Relaxed surfaces of Rh2Ni17O20 (P-1)

Miller indices refer to the conventional cell with roughly a = 5.1 Å, b = 5.2 Å, c = 14.2 Å, alpha = 93.5°, beta = 93.5°, gamma = 80.4°. A slab's termination, or an adsorbate's site, needn't be the most stable one. Unless it was free, the lattice is the bulk crystal's, which may come from another functional.

A (11-6) slab with NH3 added as an adsorbate (3 H, 1 N, 68 Ni, 80 O and 8 Rh atoms, net moment 8 μB), relaxed in r2SCAN+U with the first 39 atoms held:
160
Lattice="6.631 0 0 0.1278 26.5043 0 0 0 20.9115" pbc="T T F"
O 6.64 6.632 5.756
O 0.003 0 6.026
Ni 2.006 0.684 6.014
O 3.977 1.089 6.028
Rh 5.872 1.987 5.963
O 1.137 2.614 6.006
Rh 0.712 4.686 5.962
Ni 4.694 5.986 6.037
O 2.73 25.11 6.04
O 5.466 4.025 6.057
O 2.653 5.531 6.084
Ni 1.939 7.374 6.091
O 4.074 8.016 6.098
Ni 6.061 8.601 6.129
O 1.366 9.33 6.096
Ni 3.387 10.001 6.067
O 5.383 10.659 6.096
Ni 0.719 11.299 6.124
O 2.721 11.972 6.133
O 0.079 13.28 6.136
O 5.406 17.22 6.139
O 2.759 18.532 6.126
Ni 4.746 19.197 6.136
O 0.109 19.851 6.107
Ni 2.096 20.512 6.12
O 4.087 21.17 6.087
Ni 6.077 21.829 6.101
O 1.436 22.485 6.073
Ni 3.419 23.148 6.084
O 5.43 23.799 6.053
Ni 0.781 24.467 6.066
Ni 4.74 25.744 6.056
Ni 4.719 12.62 6.158
Ni 2.072 13.934 6.177
O 4.071 14.592 6.158
Ni 6.06 15.254 6.175
O 1.424 15.903 6.159
Ni 3.412 16.566 6.17
Ni 0.763 17.879 6.157
O 0.739 4.518 7.942
Ni 3.948 1.321 8.033
O 5.943 1.976 7.986
Ni 1.391 2.619 8.031
O 1.983 0.643 8.087
Ni 5.3 4.003 8.071
Rh 2.642 5.308 8.09
O 4.539 5.963 8.101
O 2.156 7.331 8.149
Rh 4.058 7.99 8.148
O 3.383 9.928 8.052
Ni 1.447 22.516 8.141
O 3.437 23.176 8.141
Ni 5.427 23.834 8.127
O 0.783 24.501 8.123
Ni 2.775 25.164 8.099
O 4.771 25.814 8.125
Ni 6.755 26.481 8.082
O 3.334 3.353 8.209
O 5.99 8.764 8.179
Ni 1.409 9.296 8.17
Ni 5.334 10.651 8.188
O 0.775 11.284 8.201
Ni 2.756 11.92 8.235
O 4.706 12.616 8.239
Ni 0.096 13.273 8.202
O 2.117 13.928 8.239
Ni 4.086 14.584 8.211
O 6.061 15.251 8.246
Ni 1.433 15.903 8.228
O 3.429 16.557 8.235
Ni 5.419 17.229 8.214
O 0.783 17.89 8.214
Ni 2.769 18.55 8.195
O 4.758 19.216 8.192
Ni 0.118 19.872 8.177
O 2.109 20.533 8.178
Ni 4.098 21.195 8.157
O 6.09 21.853 8.16
O 0.005 0.018 10.177
Ni 2 0.668 10.181
O 4.002 1.324 10.169
Ni 5.979 1.987 10.197
O 1.312 2.659 10.167
Ni 3.336 3.296 10.209
O 5.37 3.96 10.17
Ni 0.683 4.657 10.206
O 2.652 5.283 10.217
Ni 4.725 5.921 10.219
Ni 2.022 7.28 10.231
O 4.066 7.803 10.234
O 0.091 13.215 10.206
O 1.452 22.546 10.235
Ni 3.443 23.206 10.232
O 5.434 23.863 10.221
Ni 0.793 24.527 10.214
O 2.778 25.189 10.199
Ni 4.773 25.846 10.197
Rh 6.001 8.578 10.257
O 1.269 9.235 10.258
O 5.513 10.596 10.316
Rh 0.781 11.26 10.32
Ni 4.748 12.565 10.346
O 1.449 15.93 10.327
Ni 3.437 16.595 10.325
O 5.421 17.263 10.289
Ni 0.787 17.913 10.309
O 2.778 18.578 10.289
Ni 4.766 19.243 10.283
O 0.125 19.903 10.271
Ni 2.115 20.562 10.268
O 4.102 21.226 10.252
Ni 6.095 21.882 10.253
O 0.05 6.631 10.352
O 2.712 12.048 10.386
Ni 2.044 13.939 10.368
O 4.123 14.601 10.425
Ni 6.117 15.246 10.378
Ni 0.022 0.006 12.241
Ni 4.004 1.318 12.236
Ni 1.361 2.637 12.233
O 2.01 0.669 12.254
O 5.993 1.979 12.255
O 3.353 3.291 12.277
Ni 5.344 3.951 12.251
O 0.711 4.599 12.279
Ni 2.712 5.271 12.283
O 4.68 5.91 12.317
Ni 0.045 6.57 12.338
O 2.061 7.239 12.314
Ni 4.001 7.963 12.276
O 5.987 8.556 12.314
Ni 1.493 9.198 12.301
O 0.776 11.046 12.335
Ni 2.781 18.615 12.341
Ni 0.143 19.932 12.326
O 2.126 20.594 12.34
Ni 4.116 21.25 12.308
O 6.106 21.909 12.326
Ni 1.466 22.566 12.29
O 3.452 23.227 12.306
Ni 5.447 23.881 12.275
O 0.803 24.545 12.287
Ni 2.798 25.198 12.254
O 4.786 25.857 12.274
Ni 5.348 10.582 12.353
O 4.591 12.553 12.383
O 2.291 13.968 12.403
Rh 4.192 14.599 12.444
O 6.087 15.487 12.396
Ni 1.427 15.899 12.387
O 3.43 16.582 12.387
Ni 5.453 17.338 12.353
O 0.832 17.97 12.374
O 4.763 19.282 12.36
Rh 2.698 11.906 12.474
O 3.416 9.913 12.675
N 2.657 11.835 14.51
H 2.9 10.871 14.726
H 1.73 12.048 14.856
H 3.33 12.456 14.946

A (11-6) slab with NH3 added as an adsorbate (3 H, 1 N, 68 Ni, 80 O and 8 Rh atoms, net moment 8 μB), relaxed in r2SCAN+U with the first 39 atoms held:
160
Lattice="6.631 0 0 0.1278 26.5043 0 0 0 20.9115" pbc="T T F"
O 6.64 6.632 5.756
O 0.003 0 6.026
Ni 2.006 0.684 6.014
O 3.977 1.089 6.028
Rh 5.872 1.987 5.963
O 1.137 2.614 6.006
Rh 0.712 4.686 5.962
Ni 4.694 5.986 6.037
O 2.73 25.11 6.04
O 5.466 4.025 6.057
O 2.653 5.531 6.084
Ni 1.939 7.374 6.091
O 4.074 8.016 6.098
Ni 6.061 8.601 6.129
O 1.366 9.33 6.096
Ni 3.387 10.001 6.067
O 5.383 10.659 6.096
Ni 0.719 11.299 6.124
O 2.721 11.972 6.133
O 0.079 13.28 6.136
O 5.406 17.22 6.139
O 2.759 18.532 6.126
Ni 4.746 19.197 6.136
O 0.109 19.851 6.107
Ni 2.096 20.512 6.12
O 4.087 21.17 6.087
Ni 6.077 21.829 6.101
O 1.436 22.485 6.073
Ni 3.419 23.148 6.084
O 5.43 23.799 6.053
Ni 0.781 24.467 6.066
Ni 4.74 25.744 6.056
Ni 4.719 12.62 6.158
Ni 2.072 13.934 6.177
O 4.071 14.592 6.158
Ni 6.06 15.254 6.175
O 1.424 15.903 6.159
Ni 3.412 16.566 6.17
Ni 0.763 17.879 6.157
O 0.74 4.518 7.941
Ni 3.949 1.32 8.033
O 5.943 1.976 7.985
Ni 1.392 2.618 8.031
O 1.983 0.642 8.087
Ni 5.301 4.003 8.071
Rh 2.643 5.309 8.09
O 4.539 5.968 8.1
O 2.158 7.332 8.149
O 3.379 9.936 8.055
Ni 1.447 22.516 8.141
O 3.437 23.175 8.141
Ni 5.427 23.834 8.127
O 0.783 24.501 8.123
Ni 2.775 25.163 8.099
O 4.772 25.814 8.125
Ni 6.756 26.48 8.082
O 3.335 3.354 8.208
Rh 4.059 7.992 8.151
O 5.991 8.766 8.182
Ni 1.406 9.29 8.172
Ni 5.336 10.649 8.197
O 0.776 11.285 8.191
Ni 2.749 11.913 8.204
O 4.695 12.61 8.244
Ni 0.097 13.274 8.202
O 2.121 13.914 8.243
Ni 4.086 14.583 8.214
O 6.063 15.249 8.244
Ni 1.434 15.903 8.229
O 3.429 16.554 8.235
Ni 5.419 17.23 8.214
O 0.784 17.888 8.213
Ni 2.769 18.55 8.196
O 4.758 19.215 8.191
Ni 0.118 19.872 8.178
O 2.109 20.532 8.177
Ni 4.098 21.195 8.157
O 6.09 21.853 8.16
O 0.006 0.017 10.177
Ni 2.001 0.667 10.181
O 4.003 1.323 10.168
Ni 5.98 1.985 10.197
O 1.314 2.657 10.166
Ni 3.338 3.295 10.208
O 5.371 3.959 10.168
Ni 0.684 4.656 10.206
O 2.655 5.282 10.215
Ni 4.728 5.922 10.22
Ni 2.025 7.278 10.234
O 4.07 7.805 10.234
O 0.106 13.218 10.202
O 1.453 22.545 10.234
Ni 3.444 23.205 10.233
O 5.435 23.862 10.22
Ni 0.793 24.526 10.214
O 2.778 25.188 10.198
Ni 4.774 25.845 10.196
O 0.053 6.627 10.349
Rh 6.006 8.58 10.265
O 1.276 9.235 10.257
O 5.532 10.601 10.332
Rh 0.797 11.262 10.317
Ni 4.776 12.56 10.349
O 1.451 15.932 10.324
Ni 3.438 16.598 10.327
O 5.422 17.264 10.287
Ni 0.787 17.914 10.31
O 2.778 18.578 10.287
Ni 4.766 19.244 10.283
O 0.125 19.903 10.271
Ni 2.115 20.562 10.269
O 4.103 21.225 10.252
Ni 6.095 21.882 10.253
Ni 2.045 13.955 10.376
O 4.125 14.602 10.422
Ni 6.117 15.251 10.378
O 2.702 12.062 10.455
Ni 0.023 0.004 12.241
Ni 4.005 1.316 12.236
Ni 1.363 2.634 12.232
O 2.011 0.667 12.253
O 5.994 1.976 12.254
O 3.355 3.288 12.277
Ni 5.346 3.948 12.25
O 0.713 4.594 12.278
Ni 2.717 5.269 12.283
O 4.682 5.907 12.317
Ni 0.048 6.563 12.336
O 2.07 7.23 12.315
Ni 4.004 7.974 12.274
O 6 8.533 12.318
Ni 1.496 9.187 12.306
O 0.821 11.051 12.315
Ni 2.781 18.612 12.343
Ni 0.143 19.931 12.327
O 2.126 20.593 12.34
Ni 4.117 21.249 12.309
O 6.106 21.908 12.326
Ni 1.466 22.565 12.291
O 3.453 23.226 12.306
Ni 5.447 23.88 12.275
O 0.804 24.543 12.286
Ni 2.799 25.196 12.254
O 4.787 25.855 12.274
Rh 2.742 11.875 12.435
O 4.611 12.579 12.354
O 2.3 13.958 12.405
Rh 4.191 14.593 12.445
O 6.089 15.486 12.39
Ni 1.43 15.894 12.391
O 3.427 16.588 12.387
Ni 5.453 17.336 12.354
O 0.831 17.969 12.373
O 4.764 19.282 12.359
Ni 5.411 10.588 12.493
O 3.37 9.916 12.674
N 5.59 10.751 14.538
H 6.149 11.582 14.693
H 6.051 9.961 14.973
H 4.685 10.871 14.974

A (11-6) slab with NH3 added as an adsorbate (3 H, 1 N, 68 Ni, 80 O and 8 Rh atoms, net moment 8 μB), relaxed in r2SCAN+U with the first 39 atoms held:
160
Lattice="6.631 0 0 0.1278 26.5043 0 0 0 20.9115" pbc="T T F"
O 6.64 6.632 5.756
O 0.003 0 6.026
Ni 2.006 0.684 6.014
O 3.977 1.089 6.028
Rh 5.872 1.987 5.963
O 1.137 2.614 6.006
Rh 0.712 4.686 5.962
Ni 4.694 5.986 6.037
O 2.73 25.11 6.04
O 5.466 4.025 6.057
O 2.653 5.531 6.084
Ni 1.939 7.374 6.091
O 4.074 8.016 6.098
Ni 6.061 8.601 6.129
O 1.366 9.33 6.096
Ni 3.387 10.001 6.067
O 5.383 10.659 6.096
Ni 0.719 11.299 6.124
O 2.721 11.972 6.133
O 0.079 13.28 6.136
O 5.406 17.22 6.139
O 2.759 18.532 6.126
Ni 4.746 19.197 6.136
O 0.109 19.851 6.107
Ni 2.096 20.512 6.12
O 4.087 21.17 6.087
Ni 6.077 21.829 6.101
O 1.436 22.485 6.073
Ni 3.419 23.148 6.084
O 5.43 23.799 6.053
Ni 0.781 24.467 6.066
Ni 4.74 25.744 6.056
Ni 4.719 12.62 6.158
Ni 2.072 13.934 6.177
O 4.071 14.592 6.158
Ni 6.06 15.254 6.175
O 1.424 15.903 6.159
Ni 3.412 16.566 6.17
Ni 0.763 17.879 6.157
O 0.742 4.519 7.942
Ni 3.95 1.319 8.033
O 5.944 1.976 7.985
Ni 1.394 2.618 8.031
O 1.984 0.643 8.087
Ni 5.303 4.001 8.071
Rh 2.645 5.308 8.09
O 4.542 5.967 8.1
O 2.161 7.333 8.149
Rh 4.063 7.991 8.15
O 3.382 9.934 8.056
Ni 1.446 22.516 8.141
O 3.436 23.177 8.14
Ni 5.427 23.834 8.126
O 0.783 24.502 8.122
Ni 2.775 25.163 8.099
O 4.772 25.815 8.124
Ni 6.756 26.48 8.082
O 3.337 3.355 8.208
O 5.996 8.764 8.181
Ni 1.41 9.292 8.173
Ni 5.34 10.651 8.194
O 0.784 11.287 8.203
Ni 2.755 11.912 8.201
O 4.698 12.594 8.245
Ni 0.089 13.275 8.204
O 2.105 13.905 8.244
Ni 4.084 14.587 8.234
O 6.077 15.254 8.241
Ni 1.431 15.907 8.226
O 3.418 16.569 8.232
Ni 5.413 17.229 8.213
O 0.779 17.89 8.214
Ni 2.768 18.549 8.198
O 4.756 19.217 8.191
Ni 0.116 19.873 8.176
O 2.107 20.534 8.178
Ni 4.096 21.195 8.157
O 6.089 21.854 8.159
O 0.006 0.018 10.176
Ni 2.002 0.667 10.18
O 4.005 1.323 10.167
Ni 5.982 1.984 10.196
O 1.316 2.657 10.166
Ni 3.341 3.294 10.208
O 5.375 3.959 10.168
Ni 0.689 4.654 10.206
O 2.661 5.282 10.216
Ni 4.735 5.918 10.218
Ni 2.033 7.276 10.233
O 4.08 7.803 10.233
O 0.121 13.22 10.216
O 1.45 22.547 10.234
Ni 3.442 23.206 10.232
O 5.433 23.864 10.22
Ni 0.792 24.526 10.214
O 2.778 25.19 10.198
Ni 4.774 25.846 10.196
Rh 6.016 8.577 10.26
O 1.286 9.235 10.262
O 5.54 10.599 10.318
Rh 0.802 11.265 10.328
Ni 2.056 13.967 10.325
O 4.088 14.587 10.318
O 1.44 15.912 10.341
Ni 3.439 16.576 10.334
O 5.416 17.27 10.287
Ni 0.779 17.918 10.301
O 2.771 18.573 10.295
Ni 4.758 19.244 10.282
O 0.12 19.905 10.27
Ni 2.112 20.562 10.269
O 4.099 21.227 10.252
Ni 6.092 21.884 10.251
O 0.061 6.628 10.354
Ni 4.769 12.604 10.364
Ni 6.077 15.247 10.376
O 2.688 12.09 10.501
Ni 0.023 0.004 12.241
Ni 4.007 1.315 12.236
Ni 1.365 2.632 12.233
O 2.012 0.668 12.252
O 5.997 1.976 12.253
O 3.359 3.288 12.275
Ni 5.351 3.944 12.251
O 0.718 4.592 12.277
Ni 2.721 5.261 12.286
O 4.69 5.906 12.314
Ni 0.057 6.556 12.341
O 2.083 7.228 12.314
Ni 4.025 7.943 12.275
O 6.006 8.54 12.316
Ni 1.497 9.165 12.318
O 0.812 11.011 12.337
Ni 2.78 18.625 12.348
Ni 0.134 19.942 12.325
O 2.119 20.598 12.339
Ni 4.111 21.256 12.309
O 6.102 21.913 12.324
Ni 1.463 22.569 12.291
O 3.45 23.229 12.304
Ni 5.445 23.883 12.275
O 0.802 24.546 12.285
Ni 2.798 25.197 12.255
O 4.787 25.857 12.272
Ni 5.412 10.583 12.385
O 4.637 12.522 12.382
O 6.072 15.497 12.376
Ni 1.402 15.999 12.387
O 3.41 16.584 12.4
Ni 5.424 17.343 12.353
O 0.817 17.984 12.365
O 4.758 19.289 12.359
Rh 2.772 11.804 12.464
O 3.453 9.916 12.644
O 2.246 13.931 12.629
Rh 4.213 14.594 12.561
H 2.159 13.941 13.603
N 4.016 14.524 14.533
H 4.738 13.899 14.892
H 4.262 15.441 14.901

A (11-6) slab with NH3 added as an adsorbate (3 H, 1 N, 68 Ni, 80 O and 8 Rh atoms, net moment 8 μB), relaxed in r2SCAN+U with the first 39 atoms held:
160
Lattice="6.631 0 0 0.1278 26.5043 0 0 0 20.9115" pbc="T T F"
O 6.64 6.632 5.756
O 0.003 0 6.026
Ni 2.006 0.684 6.014
O 3.977 1.089 6.028
Rh 5.872 1.987 5.963
O 1.137 2.614 6.006
Rh 0.712 4.686 5.962
Ni 4.694 5.986 6.037
O 2.73 25.11 6.04
O 5.466 4.025 6.057
O 2.653 5.531 6.084
Ni 1.939 7.374 6.091
O 4.074 8.016 6.098
Ni 6.061 8.601 6.129
O 1.366 9.33 6.096
Ni 3.387 10.001 6.067
O 5.383 10.659 6.096
Ni 0.719 11.299 6.124
O 2.721 11.972 6.133
O 0.079 13.28 6.136
O 5.406 17.22 6.139
O 2.759 18.532 6.126
Ni 4.746 19.197 6.136
O 0.109 19.851 6.107
Ni 2.096 20.512 6.12
O 4.087 21.17 6.087
Ni 6.077 21.829 6.101
O 1.436 22.485 6.073
Ni 3.419 23.148 6.084
O 5.43 23.799 6.053
Ni 0.781 24.467 6.066
Ni 4.74 25.744 6.056
Ni 4.719 12.62 6.158
Ni 2.072 13.934 6.177
O 4.071 14.592 6.158
Ni 6.06 15.254 6.175
O 1.424 15.903 6.159
Ni 3.412 16.566 6.17
Ni 0.763 17.879 6.157
O 0.74 4.519 7.941
Ni 3.949 1.321 8.033
O 5.943 1.976 7.985
Ni 1.392 2.619 8.031
O 1.983 0.643 8.087
Ni 5.3 4.003 8.071
Rh 2.642 5.309 8.091
O 4.539 5.967 8.101
O 2.157 7.332 8.149
O 3.38 9.934 8.054
Ni 1.447 22.515 8.141
O 3.437 23.176 8.141
Ni 5.428 23.834 8.126
O 0.784 24.502 8.123
Ni 2.775 25.164 8.099
O 4.772 25.815 8.125
Ni 6.756 26.481 8.082
O 3.335 3.355 8.209
Rh 4.058 7.992 8.15
O 5.992 8.764 8.179
Ni 1.408 9.292 8.172
Ni 5.336 10.65 8.189
O 0.781 11.284 8.198
Ni 2.75 11.916 8.202
O 4.695 12.601 8.24
Ni 0.095 13.276 8.202
O 2.112 13.909 8.241
Ni 4.081 14.585 8.229
O 6.07 15.252 8.242
Ni 1.434 15.903 8.228
O 3.426 16.564 8.233
Ni 5.419 17.228 8.212
O 0.783 17.891 8.214
Ni 2.77 18.549 8.196
O 4.759 19.217 8.191
Ni 0.119 19.871 8.177
O 2.11 20.534 8.178
Ni 4.099 21.195 8.157
O 6.091 21.854 8.16
O 0.006 0.018 10.177
Ni 2 0.668 10.18
O 4.003 1.324 10.168
Ni 5.979 1.987 10.197
O 1.313 2.659 10.167
Ni 3.336 3.296 10.208
O 5.37 3.961 10.169
Ni 0.683 4.657 10.207
O 2.653 5.284 10.217
Ni 4.726 5.922 10.221
Ni 2.024 7.281 10.236
O 4.069 7.806 10.234
O 0.101 13.213 10.204
O 1.454 22.546 10.234
Ni 3.444 23.205 10.232
O 5.435 23.863 10.22
Ni 0.793 24.526 10.214
O 2.778 25.189 10.198
Ni 4.774 25.846 10.196
Rh 6.005 8.579 10.259
O 1.275 9.235 10.262
O 5.525 10.599 10.31
Rh 0.79 11.263 10.32
Ni 4.762 12.585 10.341
O 1.449 15.934 10.324
Ni 3.443 16.586 10.326
O 5.424 17.267 10.286
Ni 0.79 17.912 10.308
O 2.781 18.576 10.291
Ni 4.767 19.243 10.281
O 0.126 19.903 10.271
Ni 2.117 20.561 10.268
O 4.104 21.226 10.252
Ni 6.096 21.882 10.252
O 0.051 6.63 10.355
Ni 2.052 13.957 10.379
O 4.119 14.598 10.375
Ni 6.107 15.246 10.374
O 2.689 12.055 10.469
Ni 0.022 0.006 12.24
Ni 4.005 1.317 12.235
Ni 1.361 2.636 12.232
O 2.01 0.669 12.253
O 5.994 1.978 12.254
O 3.353 3.29 12.276
Ni 5.344 3.95 12.251
O 0.711 4.597 12.279
Ni 2.713 5.271 12.285
O 4.68 5.909 12.317
Ni 0.045 6.567 12.341
O 2.065 7.237 12.317
Ni 4.002 7.965 12.281
O 5.987 8.55 12.315
Ni 1.486 9.19 12.317
O 0.773 11.032 12.332
Ni 5.461 17.337 12.341
Ni 2.784 18.612 12.34
Ni 0.146 19.931 12.324
O 2.129 20.594 12.341
Ni 4.118 21.25 12.307
O 6.108 21.908 12.326
Ni 1.468 22.566 12.289
O 3.454 23.227 12.306
Ni 5.448 23.881 12.274
O 0.804 24.545 12.286
Ni 2.799 25.197 12.253
O 4.787 25.857 12.273
Ni 5.366 10.581 12.366
Rh 2.717 11.868 12.443
O 4.601 12.535 12.362
O 2.284 13.956 12.416
O 6.097 15.489 12.393
Ni 1.433 15.884 12.379
O 3.44 16.573 12.4
O 0.836 17.972 12.376
O 4.765 19.28 12.362
Rh 4.193 14.583 12.47
O 3.42 9.93 12.666
N 4.268 14.524 14.508
H 5.17 14.144 14.779
H 3.529 13.924 14.864
H 4.162 15.45 14.909

A (11-6) slab (68 Ni, 80 O and 8 Rh atoms, net moment 8 μB), relaxed in r2SCAN+U with the first 39 atoms held:
156
Lattice="6.631 0 0 0.1278 26.5043 0 0 0 20.9115" pbc="T T F"
O 6.64 6.632 5.756
O 0.003 0 6.026
Ni 2.006 0.684 6.014
O 3.977 1.089 6.028
Rh 5.872 1.987 5.963
O 1.137 2.614 6.006
Rh 0.712 4.686 5.962
Ni 4.694 5.986 6.037
O 2.73 25.11 6.04
O 5.466 4.025 6.057
O 2.653 5.531 6.084
Ni 1.939 7.374 6.091
O 4.074 8.016 6.098
Ni 6.061 8.601 6.129
O 1.366 9.33 6.096
Ni 3.387 10.001 6.067
O 5.383 10.659 6.096
Ni 0.719 11.299 6.124
O 2.721 11.972 6.133
O 0.079 13.28 6.136
O 5.406 17.22 6.139
O 2.759 18.532 6.126
Ni 4.746 19.197 6.136
O 0.109 19.851 6.107
Ni 2.096 20.512 6.12
O 4.087 21.17 6.087
Ni 6.077 21.829 6.101
O 1.436 22.485 6.073
Ni 3.419 23.148 6.084
O 5.43 23.799 6.053
Ni 0.781 24.467 6.066
Ni 4.74 25.744 6.056
Ni 4.719 12.62 6.158
Ni 2.072 13.934 6.177
O 4.071 14.592 6.158
Ni 6.06 15.254 6.175
O 1.424 15.903 6.159
Ni 3.412 16.566 6.17
Ni 0.763 17.879 6.157
O 0.74 4.52 7.942
Ni 3.949 1.321 8.033
O 5.943 1.977 7.984
Ni 1.392 2.62 8.031
O 1.983 0.644 8.087
Ni 5.301 4.003 8.072
Rh 2.642 5.31 8.091
O 4.539 5.969 8.101
O 2.158 7.334 8.15
O 3.381 9.938 8.054
Ni 1.447 22.516 8.141
O 3.437 23.175 8.14
Ni 5.427 23.834 8.127
O 0.783 24.501 8.123
Ni 2.775 25.164 8.1
O 4.772 25.815 8.125
Ni 6.756 26.481 8.083
O 3.335 3.357 8.209
Rh 4.059 7.992 8.151
O 5.994 8.765 8.178
Ni 1.408 9.291 8.173
Ni 5.337 10.649 8.188
O 0.78 11.286 8.194
Ni 2.749 11.914 8.202
O 4.693 12.609 8.242
Ni 0.097 13.275 8.202
O 2.121 13.912 8.244
Ni 4.085 14.585 8.213
O 6.062 15.247 8.243
Ni 1.434 15.903 8.23
O 3.428 16.553 8.234
Ni 5.419 17.23 8.214
O 0.784 17.887 8.213
Ni 2.769 18.55 8.196
O 4.758 19.214 8.191
Ni 0.118 19.871 8.178
O 2.109 20.532 8.177
Ni 4.098 21.195 8.158
O 6.09 21.852 8.159
O 0.006 0.019 10.176
Ni 2 0.669 10.181
O 4.004 1.325 10.168
Ni 5.98 1.988 10.198
O 1.313 2.66 10.166
Ni 3.337 3.298 10.209
O 5.372 3.963 10.169
Ni 0.685 4.659 10.208
O 2.654 5.287 10.217
Ni 4.728 5.924 10.223
Ni 2.026 7.282 10.238
O 4.072 7.808 10.233
O 0.099 13.215 10.201
O 1.453 22.545 10.234
Ni 3.444 23.205 10.233
O 5.435 23.863 10.22
Ni 0.793 24.526 10.214
O 2.778 25.189 10.198
Ni 4.774 25.847 10.197
Rh 6.006 8.58 10.261
O 1.276 9.238 10.261
O 5.526 10.603 10.311
Rh 0.791 11.263 10.32
Ni 4.764 12.569 10.339
O 1.45 15.929 10.324
Ni 3.437 16.596 10.328
O 5.421 17.262 10.286
Ni 0.787 17.913 10.311
O 2.778 18.576 10.288
Ni 4.766 19.243 10.284
O 0.125 19.901 10.271
Ni 2.115 20.561 10.269
O 4.102 21.225 10.251
Ni 6.095 21.882 10.253
O 0.053 6.635 10.357
Ni 2.042 13.953 10.38
O 4.122 14.596 10.426
Ni 6.116 15.252 10.379
O 2.693 12.053 10.47
Ni 0.022 0.006 12.241
Ni 4.005 1.319 12.236
Ni 1.362 2.638 12.234
O 2.011 0.67 12.252
O 5.994 1.98 12.253
O 3.355 3.293 12.275
Ni 5.346 3.953 12.252
O 0.713 4.601 12.278
Ni 2.715 5.274 12.287
O 4.683 5.913 12.315
Ni 0.048 6.571 12.344
O 2.069 7.243 12.315
Ni 4.005 7.971 12.282
O 5.991 8.556 12.314
Ni 1.496 9.199 12.32
O 0.781 11.042 12.327
Ni 2.781 18.611 12.344
Ni 0.143 19.929 12.327
O 2.126 20.591 12.338
Ni 4.116 21.248 12.309
O 6.106 21.907 12.324
Ni 1.466 22.565 12.291
O 3.452 23.226 12.304
Ni 5.447 23.88 12.275
O 0.803 24.544 12.285
Ni 2.798 25.197 12.254
O 4.787 25.857 12.272
Ni 5.371 10.585 12.375
Rh 2.722 11.888 12.449
O 4.599 12.55 12.353
O 2.296 13.958 12.407
Rh 4.192 14.586 12.448
O 6.086 15.483 12.384
Ni 1.427 15.89 12.397
O 3.43 16.574 12.384
Ni 5.452 17.333 12.355
O 0.832 17.965 12.371
O 4.763 19.278 12.357
O 3.426 9.939 12.655
